Relaxed structures: R3c BiFeO3(11-20) on Cmc21 BaMgF4(010)

1 cell of BiFeO3(11-20) on 2 of BaMgF4(010), with [1-10-1] along [001]; the film is strained by +4.4% and +3.1% in the plane and −2.2% along its normal. The learned potential PET-MAD placed the film on the substrate, for up to three pairs of terminations. DFT then relaxed up to 6 Å on each side of the interface, with the rest of the substrate held and the rest of the film rigid, and the same atoms of each slab alone.

The interface (12 Ba, 14 Bi, 48 F, 14 Fe, 12 Mg and 42 O atoms), relaxed in r2SCAN+rVV10:
142
Lattice="0 5.7646 0 -8.217 0 0 0 0 53.76" pbc="T T F"
F -6.163 4.315 6.889
F -2.054 4.315 6.889
F -6.163 1.431 7.265
F -2.054 1.431 7.265
Ba -4.111 2.891 7.753
Ba -0.003 2.891 7.753
Mg -6.162 5.606 8.33
Mg -2.054 5.606 8.33
F -4.109 5.572 8.501
F 0 5.572 8.501
F -6.163 3.886 9.411
F -2.055 3.886 9.411
F -6.163 0.961 9.963
F -2.054 0.961 9.963
F -8.216 2.664 10.792
F -4.108 2.664 10.792
Mg -6.161 2.69 10.934
Mg -2.053 2.69 10.934
Ba -4.109 5.752 11.762
Ba 0 5.752 11.762
F -6.163 4.199 12.121
F -2.054 4.199 12.121
F -6.163 1.515 12.489
F -2.054 1.515 12.489
F -4.109 4.397 14.011
F 0 4.397 14.011
F -4.109 1.317 14.379
F 0 1.317 14.379
Ba -6.163 2.869 14.738
Ba -2.054 2.869 14.738
Mg -4.109 5.569 15.564
Mg 0 5.569 15.564
F -6.163 5.54 15.688
F -2.054 5.54 15.688
F -4.109 3.819 16.494
F 0 3.819 16.494
F -4.109 0.937 17.129
F 0 0.937 17.129
F -6.163 2.657 17.934
F -2.054 2.657 17.934
Mg -4.109 2.687 18.058
Mg 0 2.687 18.058
Ba -6.163 5.752 18.885
Ba -2.054 5.752 18.885
F -4.109 4.199 19.243
F 0 4.199 19.243
F -4.109 1.515 19.611
F 0 1.515 19.611
F -6.163 4.397 21.133
F -2.054 4.397 21.133
F -6.163 1.317 21.501
F -2.054 1.317 21.501
Ba -8.213 2.87 21.87
Ba -4.114 2.868 21.867
Mg -6.151 5.573 22.7
Mg -2.067 5.572 22.681
F -4.111 5.541 22.793
F 0 5.548 22.826
F -2.06 3.798 23.572
F -6.165 3.835 23.669
F -2.073 0.944 24.251
F -6.149 0.955 24.278
F -8.211 2.651 25.038
F -4.12 2.651 25.108
Mg -2.054 2.712 25.168
Mg -6.167 2.687 25.285
Ba -8.208 5.655 25.849
Ba -4.103 5.728 26.01
F -2.061 4.282 26.228
F -6.138 4.24 26.402
F -2.064 1.611 26.729
F -6.192 1.481 26.86
O -0.292 0.552 28.395
O -3.291 0.068 28.519
O -0.133 3.277 28.468
Bi -2.012 1.789 29.038
Bi -6.929 1.88 29.309
Fe -8.103 4.802 29.48
O -6.282 5.264 29.699
Fe -4.405 5.333 29.879
O -0.359 1.517 30.708
O -3.738 3.86 30.808
O -3.997 0.957 31.066
O -0.286 4.341 31.236
O -6.266 2.847 31.904
Fe -4.347 2.475 32.142
Fe -0.262 2.558 32.309
Bi -6.591 4.986 32.379
Bi -2.527 5.023 32.363
O -2.151 2.852 32.731
O -4.391 4.409 33.394
O -7.975 1.131 33.532
O -7.941 4.011 33.794
O -4.301 1.498 33.874
O -2.153 0.001 34.664
Bi -6.655 2.228 35.018
Bi -2.546 2.229 34.996
Fe -4.383 5.48 35.024
Fe -0.275 5.48 34.989
O -6.26 0.005 35.35
O -0.194 1.499 36.139
O -3.898 4.056 36.25
O -3.899 1.175 36.479
O -0.192 4.381 36.591
O -6.262 2.884 37.382
Fe -4.383 2.598 37.706
Fe -0.274 2.598 37.742
Bi -6.654 5.111 37.713
Bi -2.546 5.111 37.735
O -2.151 2.887 38.067
O -4.302 4.381 38.856
O -8.007 1.173 38.968
O -8.008 4.058 39.196
O -4.301 1.498 39.309
O -2.153 0.001 40.099
Bi -2.546 2.229 40.43
Fe -0.275 5.48 40.424
Bi -6.655 2.228 40.453
Fe -4.383 5.48 40.459
O -6.26 0.005 40.785
O -0.194 1.499 41.573
O -3.898 4.056 41.685
O -3.9 1.182 41.877
O -0.286 4.449 42.037
O -6.314 2.833 42.731
Fe -4.464 2.624 43.051
Bi -2.48 4.993 43.106
Bi -6.641 5.086 43.06
Fe -0.181 2.478 43.28
O -2.088 2.842 43.529
O -4.297 4.342 44.252
O -7.976 0.967 44.376
O -4.485 1.524 44.577
O -7.823 3.858 44.608
O -2.08 5.254 45.647
Fe -0.215 5.305 45.583
Bi -2.781 1.88 45.874
Fe -3.923 4.758 46.034
Bi -6.093 1.692 46.295
O -7.287 0.004 46.866
O -4.337 0.538 46.892
O -4.083 3.191 46.922

The strained slab of R3c BiFeO3(11-20) alone (14 Bi, 14 Fe and 42 O atoms), relaxed in r2SCAN+rVV10:
70
Lattice="0 5.7646 0 -8.217 0 0 0 0 32" pbc="T T F"
O -0.221 0.682 6.691
O -0.058 3.326 6.803
O -2.959 5.727 7.004
Bi -1.959 1.78 7.404
Bi -6.939 1.956 7.733
Fe -8.09 4.892 7.713
O -6.241 5.312 8.014
Fe -4.346 5.374 8.14
O -0.409 1.58 9.052
O -3.772 3.913 9.15
O -3.997 1.019 9.349
O -0.265 4.415 9.508
O -6.285 2.884 10.182
Fe -4.35 2.527 10.441
Bi -6.598 5.047 10.632
Fe -0.275 2.655 10.655
Bi -2.543 5.093 10.659
O -2.153 2.923 11.039
O -4.391 4.486 11.709
O -7.965 1.207 11.837
O -7.939 4.085 12.09
O -4.291 1.588 12.175
O -2.143 0.091 12.965
Bi -6.645 2.318 13.319
Bi -2.536 2.318 13.297
Fe -4.373 5.569 13.325
Fe -0.265 5.569 13.29
O -6.25 0.094 13.651
O -0.184 1.589 14.44
O -3.889 4.145 14.551
O -3.89 1.265 14.78
O -0.182 4.47 14.892
O -6.252 2.973 15.683
Fe -4.374 2.687 16.007
Fe -0.265 2.687 16.043
Bi -6.644 5.201 16.014
Bi -2.537 5.2 16.036
O -2.142 2.977 16.368
O -4.292 4.471 17.157
O -7.997 1.263 17.268
O -7.998 4.147 17.497
O -4.291 1.588 17.61
O -2.143 0.091 18.4
Bi -2.536 2.318 18.731
Fe -0.265 5.569 18.725
Bi -6.645 2.318 18.753
Fe -4.373 5.569 18.76
O -6.25 0.094 19.085
O -0.184 1.589 19.874
O -3.889 4.145 19.986
O -3.89 1.272 20.178
O -0.276 4.539 20.338
O -6.304 2.923 21.032
Fe -4.454 2.713 21.352
Bi -2.471 5.082 21.407
Bi -6.631 5.175 21.361
Fe -0.171 2.567 21.581
O -2.079 2.932 21.831
O -4.287 4.431 22.552
O -7.967 1.056 22.677
O -4.476 1.613 22.878
O -7.813 3.947 22.909
O -2.07 5.343 23.948
Fe -0.205 5.395 23.884
Bi -2.772 1.97 24.175
Fe -3.914 4.847 24.335
Bi -6.084 1.782 24.596
O -7.278 0.093 25.167
O -4.327 0.628 25.193
O -4.073 3.281 25.223

The interface (12 Ba, 14 Bi, 48 F, 14 Fe, 12 Mg and 42 O atoms), relaxed in r2SCAN+rVV10:
142
Lattice="0 5.7646 0 -8.217 0 0 0 0 53.76" pbc="T T F"
F -6.163 4.315 6.744
F -2.054 4.315 6.744
F -6.163 1.431 7.119
F -2.054 1.431 7.119
Ba -4.111 2.891 7.608
Ba -0.003 2.891 7.608
Mg -6.162 5.606 8.185
Mg -2.054 5.606 8.185
F -4.109 5.572 8.355
F 0 5.572 8.355
F -6.163 3.886 9.265
F -2.055 3.886 9.265
F -6.163 0.961 9.817
F -2.054 0.961 9.817
F -8.216 2.664 10.646
F -4.108 2.664 10.646
Mg -6.161 2.69 10.789
Mg -2.053 2.69 10.789
Ba -4.109 5.752 11.617
Ba 0 5.752 11.617
F -6.163 4.199 11.975
F -2.054 4.199 11.975
F -6.163 1.515 12.343
F -2.054 1.515 12.343
F -4.109 4.397 13.865
F 0 4.397 13.865
F -4.109 1.317 14.233
F 0 1.317 14.233
Ba -6.163 2.869 14.592
Ba -2.054 2.869 14.592
Mg -4.109 5.569 15.418
Mg 0 5.569 15.418
F -6.163 5.54 15.542
F -2.054 5.54 15.542
F -4.109 3.819 16.348
F 0 3.819 16.348
F -4.109 0.937 16.983
F 0 0.937 16.983
F -6.163 2.657 17.789
F -2.054 2.657 17.789
Mg -4.109 2.687 17.913
Mg 0 2.687 17.913
Ba -6.163 5.752 18.739
Ba -2.054 5.752 18.739
F -4.109 4.199 19.098
F 0 4.199 19.098
F -4.109 1.515 19.466
F 0 1.515 19.466
F -6.163 4.397 20.988
F -2.054 4.397 20.988
F -6.163 1.317 21.356
F -2.054 1.317 21.356
Ba -4.107 2.866 21.724
Ba -0.002 2.869 21.721
Mg -6.154 5.575 22.538
Mg -2.064 5.573 22.544
F -4.108 5.545 22.657
F -0.002 5.549 22.663
F -6.166 3.829 23.481
F -2.057 3.838 23.52
F -6.152 0.97 24.099
F -2.067 0.972 24.11
F -0.004 2.693 24.939
F -4.107 2.636 24.968
Mg -6.162 2.714 25.078
Mg -2.053 2.69 25.133
Ba -0.014 5.649 25.677
Ba -4.091 5.762 25.823
F -2.089 4.238 26.239
F -6.103 4.262 26.187
F -6.246 1.54 26.61
F -2.017 1.488 26.689
O -7.779 0.013 28.17
O -4.375 0.764 28.396
Bi -6.41 1.377 28.995
O -2.235 5.251 29.195
Bi -2.527 1.708 29.321
Fe -0.431 5.185 29.691
Fe -4.131 5.091 29.805
O -6.009 5.324 30.11
O -0.436 1.125 30.549
O -3.745 3.456 30.66
O -3.635 0.784 31.004
O -0.138 3.951 31.088
O -6.212 2.412 31.924
Fe -0.114 2.115 32.141
Fe -4.318 2.177 32.17
Bi -6.537 4.614 32.251
Bi -2.321 4.584 32.349
O -2.031 2.449 32.625
O -4.225 3.94 33.297
O -7.919 0.677 33.401
O -7.972 3.565 33.711
O -4.227 1.048 33.768
O -2.079 5.316 34.559
Bi -6.581 1.778 34.912
Bi -2.472 1.779 34.89
Fe -4.309 5.03 34.919
Fe -0.201 5.03 34.883
O -6.186 5.319 35.244
O -0.12 1.049 36.033
O -3.825 3.606 36.144
O -3.826 0.725 36.373
O -0.118 3.931 36.485
O -6.188 2.434 37.276
Fe -4.31 2.147 37.601
Fe -0.201 2.148 37.636
Bi -6.58 4.661 37.607
Bi -2.473 4.661 37.63
O -2.078 2.437 37.961
O -4.228 3.931 38.75
O -7.933 0.723 38.862
O -7.934 3.608 39.091
O -4.227 1.048 39.203
O -2.079 5.316 39.993
Bi -6.581 1.778 40.347
Bi -2.472 1.779 40.325
Fe -0.201 5.03 40.318
Fe -4.309 5.03 40.353
O -6.186 5.319 40.679
O -0.12 1.049 41.468
O -3.825 3.606 41.579
O -3.821 0.686 41.793
O -0.074 3.915 41.906
O -6.07 2.469 42.634
Bi -6.407 4.594 42.908
Fe -0.261 2.21 43.025
Bi -2.426 4.674 43.001
Fe -4.203 2.138 43.056
O -2.125 2.455 43.304
O -7.733 0.884 44.168
O -4.229 4.021 44.193
O -7.879 3.536 44.545
O -4.348 1.16 44.663
O -1.867 5.339 45.127
Fe -0.031 5.192 45.417
Fe -4.563 5.225 45.569
Bi -6.74 1.804 45.844
O -6.367 5.335 45.955
Bi -2.428 1.398 46.114
O -0.268 0.882 46.727
O -3.682 0.027 47.056

The strained slab of R3c BiFeO3(11-20) alone (14 Bi, 14 Fe and 42 O atoms), relaxed in r2SCAN+rVV10:
70
Lattice="0 5.7646 0 -8.217 0 0 0 0 32" pbc="T T F"
O -7.719 0.073 6.524
O -4.405 0.941 6.868
Bi -6.482 1.415 7.517
O -2.252 5.285 7.577
Bi -2.626 1.806 7.781
Fe -0.436 5.219 7.987
Fe -4.114 5.145 8.137
O -5.976 5.364 8.529
O -0.346 1.117 8.947
O -3.76 3.467 9.007
O -3.603 0.799 9.431
O -0.136 3.984 9.436
O -6.21 2.425 10.303
Fe -0.115 2.134 10.525
Fe -4.322 2.213 10.579
Bi -6.562 4.644 10.615
Bi -2.296 4.614 10.715
O -2.027 2.467 10.983
O -4.209 3.96 11.665
O -7.917 0.691 11.786
O -4.219 1.068 12.141
O -7.987 3.576 12.085
O -2.072 5.336 12.931
Bi -6.574 1.798 13.285
Bi -2.464 1.799 13.263
Fe -4.301 5.05 13.291
Fe -0.193 5.05 13.256
O -6.178 5.339 13.617
O -0.112 1.069 14.406
O -3.817 3.625 14.517
O -3.818 0.745 14.746
O -0.11 3.95 14.858
O -6.18 2.453 15.649
Fe -4.302 2.167 15.973
Fe -0.193 2.167 16.009
Bi -6.573 4.681 15.98
Bi -2.465 4.681 16.002
O -2.07 2.457 16.334
O -4.221 3.951 17.123
O -7.926 0.743 17.234
O -7.926 3.628 17.463
O -4.219 1.068 17.576
O -2.072 5.336 18.366
Bi -6.574 1.798 18.72
Bi -2.464 1.799 18.697
Fe -4.301 5.05 18.726
Fe -0.193 5.05 18.691
O -6.178 5.339 19.051
O -0.112 1.069 19.84
O -3.817 3.625 19.952
O -3.813 0.706 20.166
O -0.066 3.935 20.279
O -6.062 2.489 21.006
Bi -6.399 4.614 21.28
Fe -4.195 2.158 21.429
Fe -0.254 2.229 21.398
Bi -2.418 4.694 21.374
O -2.117 2.474 21.677
O -7.725 0.903 22.541
O -4.221 4.041 22.566
O -7.872 3.556 22.918
O -4.34 1.179 23.035
O -1.859 5.359 23.5
Fe -0.023 5.212 23.789
Fe -4.555 5.245 23.942
Bi -6.732 1.824 24.217
O -6.359 5.354 24.327
Bi -2.42 1.418 24.487
O -0.26 0.902 25.1
O -3.674 0.047 25.429

The interface (12 Ba, 14 Bi, 48 F, 14 Fe, 12 Mg and 42 O atoms), relaxed in r2SCAN+rVV10:
142
Lattice="0 5.7646 0 -8.217 0 0 0 0 53.76" pbc="T T F"
F -6.163 4.315 6.72
F -2.054 4.315 6.72
F -6.163 1.431 7.096
F -2.054 1.431 7.096
Ba -4.111 2.891 7.584
Ba -0.003 2.891 7.584
Mg -6.162 5.606 8.161
Mg -2.054 5.606 8.161
F -4.109 5.572 8.332
F 0 5.572 8.332
F -6.163 3.886 9.242
F -2.055 3.886 9.242
F -6.163 0.961 9.793
F -2.054 0.961 9.793
F -8.216 2.664 10.622
F -4.108 2.664 10.622
Mg -6.161 2.69 10.765
Mg -2.053 2.69 10.765
Ba -4.109 5.752 11.593
Ba 0 5.752 11.593
F -6.163 4.199 11.951
F -2.054 4.199 11.951
F -6.163 1.515 12.319
F -2.054 1.515 12.319
F -4.109 4.397 13.841
F 0 4.397 13.841
F -4.109 1.317 14.21
F 0 1.317 14.21
Ba -6.163 2.869 14.568
Ba -2.054 2.869 14.568
Mg -4.109 5.569 15.395
Mg 0 5.569 15.395
F -6.163 5.54 15.518
F -2.054 5.54 15.518
F -4.109 3.819 16.324
F 0 3.819 16.324
F -4.109 0.937 16.959
F 0 0.937 16.959
F -6.163 2.657 17.765
F -2.054 2.657 17.765
Mg -4.109 2.687 17.889
Mg 0 2.687 17.889
Ba -6.163 5.752 18.715
Ba -2.054 5.752 18.715
F -4.109 4.199 19.074
F 0 4.199 19.074
F -4.109 1.515 19.442
F 0 1.515 19.442
F -6.163 4.397 20.964
F -2.054 4.397 20.964
F -6.163 1.317 21.332
F -2.054 1.317 21.332
Ba -4.109 2.866 21.699
Ba -0.002 2.866 21.706
Mg -6.158 5.573 22.52
Mg -2.063 5.57 22.516
F -0.002 5.537 22.646
F -4.111 5.552 22.63
F -6.151 3.82 23.46
F -2.075 3.834 23.491
F -6.164 0.963 24.089
F -2.058 0.974 24.069
F -0.002 2.695 24.897
F -4.119 2.628 24.963
Mg -6.173 2.705 25.071
Mg -2.053 2.681 25.103
Ba -4.08 5.736 25.747
Ba -0.033 5.657 25.688
F -2.081 4.235 26.194
F -6.127 4.265 26.16
F -6.292 1.519 26.627
F -1.992 1.496 26.645
O -4.405 0.413 28.282
O -7.831 5.616 28.277
Bi -6.297 1.116 28.975
O -2.172 4.482 29.149
Bi -2.317 2.263 29.477
Fe -0.365 4.705 29.683
Fe -3.974 4.996 29.692
O -5.882 5.06 30.131
O -0.419 2.921 30.487
O -3.785 3.246 30.748
O -3.421 0.644 30.849
O -0.131 0.109 31.169
O -6.129 1.653 31.943
Fe -8.202 1.98 32.175
Fe -4.24 1.977 32.185
Bi -6.375 5.225 32.306
Bi -2.2 5.307 32.393
O -1.9 1.678 32.693
O -4.161 0.181 33.345
O -7.822 3.405 33.43
O -7.839 0.538 33.749
O -4.12 3.064 33.81
O -1.973 4.561 34.6
Bi -2.365 2.334 34.932
Fe -0.095 4.848 34.925
Bi -6.475 2.334 34.954
Fe -4.202 4.847 34.961
O -6.08 4.558 35.286
O -0.013 3.064 36.075
O -3.718 0.507 36.186
O -3.719 3.387 36.415
O -0.012 0.182 36.527
O -6.081 1.679 37.318
Fe -4.203 1.965 37.643
Bi -6.474 5.216 37.649
Fe -0.094 1.965 37.678
Bi -2.366 5.217 37.671
O -1.971 1.676 38.003
O -4.122 0.181 38.792
O -7.827 3.389 38.904
O -7.828 0.505 39.133
O -4.12 3.064 39.245
O -1.973 4.561 40.035
Bi -6.475 2.334 40.389
Bi -2.365 2.334 40.367
Fe -4.202 4.847 40.395
Fe -0.095 4.848 40.36
O -6.08 4.558 40.721
O -0.013 3.064 41.51
O -3.718 0.507 41.621
O -0.045 0.157 41.931
O -3.674 3.459 41.869
O -5.922 1.787 42.58
Bi -6.341 5.425 42.892
Bi -2.315 5.319 43.052
Fe -4.158 2.162 43.212
Fe -0.229 2.199 43.174
O -2.057 1.761 43.424
O -4.151 0.372 44.288
O -7.544 0.898 44.335
O -7.916 3.515 44.433
O -4.604 3.228 44.797
O -1.697 5.253 45.341
Fe -4.644 4.905 45.682
Fe -8.12 5.48 45.703
Bi -6.717 2.499 45.847
Bi -2.466 1.281 46.211
O -6.486 4.75 46.23
O -0.308 1.22 46.804
O -3.779 5.639 47.079

The strained slab of R3c BiFeO3(11-20) alone (14 Bi, 14 Fe and 42 O atoms), relaxed in r2SCAN+rVV10:
70
Lattice="0 5.7646 0 -8.217 0 0 0 0 32" pbc="T T F"
O -4.454 1.105 6.64
O -0.406 4.534 6.693
O -7.514 1.66 7.129
Bi -1.34 2.798 7.279
Bi -5.632 2.611 7.522
Fe -7.664 5.667 7.731
Fe -4.161 5.547 7.823
O -3.062 4.035 8.213
O -5.958 5.153 8.339
O -3.281 0.712 9.166
O -0.599 3.197 9.217
O -0.248 0.217 9.454
O -5.615 2.21 9.651
Bi -2.062 4.839 10.092
Fe -4.046 1.698 10.627
Fe -0.28 1.866 10.574
Bi -6.397 4.945 10.695
O -2.056 1.724 11.098
O -4.533 0.131 11.64
O -7.741 3.353 11.729
O -7.696 0.52 11.951
O -4.105 3.027 12.113
O -1.958 4.524 12.904
Bi -2.35 2.296 13.235
Fe -0.08 4.81 13.228
Bi -6.46 2.297 13.257
Fe -4.187 4.81 13.264
O -6.064 4.52 13.589
O -8.215 3.026 14.378
O -3.703 0.47 14.489
O -3.704 3.35 14.718
O -8.214 0.144 14.83
O -6.066 1.641 15.621
Fe -4.188 1.928 15.946
Fe -0.079 1.927 15.981
Bi -6.459 5.179 15.952
Bi -2.351 5.179 15.975
O -1.956 1.638 16.306
O -4.107 0.144 17.095
O -7.812 3.352 17.207
O -7.812 0.467 17.436
O -4.105 3.027 17.548
O -1.958 4.524 18.338
Bi -6.46 2.297 18.692
Bi -2.35 2.296 18.67
Fe -4.187 4.81 18.698
Fe -0.08 4.81 18.663
O -6.064 4.52 19.024
O -8.215 3.026 19.813
O -3.703 0.47 19.924
O -0.03 0.119 20.234
O -3.659 3.422 20.172
O -5.907 1.75 20.884
Bi -6.326 5.388 21.195
Bi -2.3 5.281 21.355
Fe -4.143 2.124 21.515
Fe -0.214 2.162 21.477
O -2.042 1.724 21.727
O -4.136 0.334 22.591
O -7.529 0.861 22.638
O -7.901 3.478 22.736
O -4.589 3.19 23.101
O -1.681 5.216 23.644
Fe -4.629 4.867 23.985
Fe -8.104 5.442 24.006
Bi -6.701 2.462 24.15
Bi -2.451 1.243 24.514
O -6.471 4.713 24.533
O -0.293 1.182 25.107
O -3.764 5.602 25.383
